Relaxed structures: P63/mmc Re(10-10) on I41/amd NbBO4(110)

2 cells of Re(10-10) on 1 of NbBO4(110), with [1-213] along [1-1-1]; the film is strained by −0.4% and −1.2% in the plane and +0.7% along its normal. The learned potential PET-MAD placed the film on the substrate, for up to three pairs of terminations. DFT then relaxed up to 6 Å on each side of the interface, with the rest of the substrate held and the rest of the film rigid, and the same atoms of each slab alone.

The interface (8 B, 8 Nb, 32 O and 20 Re atoms), relaxed in r2SCAN+rVV10:
68
Lattice="5.1801 0 0 -2.2793 4.6517 0 0 0 43.2" pbc="T T F"
O 3.9 1.044 7.019
O -0.981 3.604 7.009
B -1.139 2.324 7.763
Nb 2.589 0.001 7.987
O 2.803 2.059 8.626
O 0.086 2.601 8.642
O 1.191 0.373 9.343
O 1.706 4.284 9.35
B -0.001 0.001 10.136
Nb 1.45 2.327 10.101
O -0.151 1.22 10.908
O 3.057 3.431 10.903
O 2.434 1.226 11.519
O 0.468 3.427 11.52
B 2.59 0 12.305
Nb -1.14 2.326 12.305
O 3.764 0.398 13.09
O -0.863 4.254 13.09
O 0.277 1.928 13.717
O 2.624 2.723 13.717
Nb 0 0 14.502
B 1.45 2.326 14.502
O 1.61 1.097 15.288
O 1.291 3.555 15.288
O 4.2 1.097 15.914
O -1.299 3.555 15.914
Nb 2.59 0 16.7
B -1.14 2.326 16.7
O 2.867 1.928 17.486
O 0.034 2.723 17.486
O 1.174 0.398 18.112
O 1.727 4.254 18.112
B 0 0 18.898
Nb 1.45 2.326 18.898
O -0.16 1.225 19.683
O 3.06 3.427 19.684
O 2.421 1.226 20.32
O 0.478 3.427 20.319
B 2.59 0 21.11
Nb -1.14 2.326 21.088
O 3.748 0.41 21.902
O -0.845 4.24 21.905
O 0.244 1.958 22.535
O 2.659 2.691 22.54
Nb 5.179 0 23.263
B 1.449 2.326 23.294
O 1.529 1.097 24.111
O 1.362 3.56 24.104
Re 0.676 1.222 25.978
Re 2.195 3.456 25.977
Re 3.322 1.179 26.779
Re -0.452 3.495 26.779
Re 5.165 0.014 28.32
Re 1.435 2.341 28.312
Re 2.574 0.014 29.137
Re 4.025 2.34 29.097
Re 0.706 1.179 30.718
Re 2.162 3.501 30.718
Re 3.301 1.175 31.51
Re -0.429 3.501 31.51
Re 5.164 0.015 33.122
Re 1.434 2.341 33.122
Re 2.578 0.015 33.944
Re 4.028 2.341 33.944
Re 0.713 1.181 35.527
Re 2.163 3.507 35.527
Re 3.298 1.177 36.185
Re -0.432 3.502 36.185

The slab of I41/amd NbBO4(110) alone (8 B, 8 Nb and 32 O atoms), relaxed in r2SCAN+rVV10:
48
Lattice="5.1801 0 0 -2.2793 4.6517 0 0 0 32" pbc="T T F"
O 3.9 1.044 7.11
O -0.981 3.604 7.1
B -1.139 2.324 7.854
Nb 2.589 0.001 8.078
O 2.803 2.059 8.716
O 0.086 2.601 8.733
O 1.191 0.373 9.434
O 1.706 4.284 9.44
B -0.001 0.001 10.226
Nb 1.45 2.327 10.191
O -0.151 1.22 10.999
O 3.057 3.431 10.993
O 2.434 1.226 11.61
O 0.468 3.427 11.611
B 2.59 0 12.395
Nb -1.14 2.326 12.395
O 3.764 0.398 13.181
O -0.863 4.254 13.181
O 0.277 1.928 13.807
O 2.624 2.723 13.807
Nb 0 0 14.593
B 1.45 2.326 14.593
O 1.61 1.097 15.379
O 1.291 3.555 15.379
O 4.2 1.097 16.005
O -1.299 3.555 16.005
Nb 2.59 0 16.791
B -1.14 2.326 16.791
O 2.867 1.928 17.576
O 0.034 2.723 17.576
O 1.174 0.398 18.203
O 1.727 4.254 18.203
B 0 0 18.988
Nb 1.45 2.326 18.988
O -0.16 1.226 19.788
O 3.066 3.416 19.762
O 2.419 1.24 20.421
O 0.504 3.417 20.394
Nb -1.14 2.335 21.183
B 0.294 4.637 21.195
O -0.885 4.209 21.905
O 3.709 0.43 22.015
O 0.24 2.024 22.677
O 2.59 2.713 22.789
B 1.52 1.956 23.252
Nb 5.116 0.027 23.447
O 1.54 0.966 24.163
O 1.94 4.377 24.854

The strained slab of P63/mmc Re(10-10) alone (20 Re atoms), relaxed in r2SCAN+rVV10:
20
Lattice="5.1801 0 0 -2.2793 4.6517 0 0 0 24" pbc="T T F"
Re 0.703 1.175 6.938
Re 2.153 3.501 6.938
Re 3.294 1.177 7.615
Re -0.435 3.503 7.615
Re 5.158 0.014 9.212
Re 1.429 2.34 9.212
Re 2.569 0.014 9.992
Re 4.019 2.34 9.992
Re 0.703 1.177 11.608
Re 2.154 3.503 11.608
Re 3.294 1.175 12.391
Re -0.436 3.501 12.391
Re 5.157 0.015 14.003
Re 1.427 2.341 14.003
Re 2.571 0.015 14.824
Re 4.021 2.341 14.824
Re 0.706 1.181 16.407
Re 2.156 3.507 16.407
Re 3.291 1.177 17.065
Re -0.439 3.503 17.065
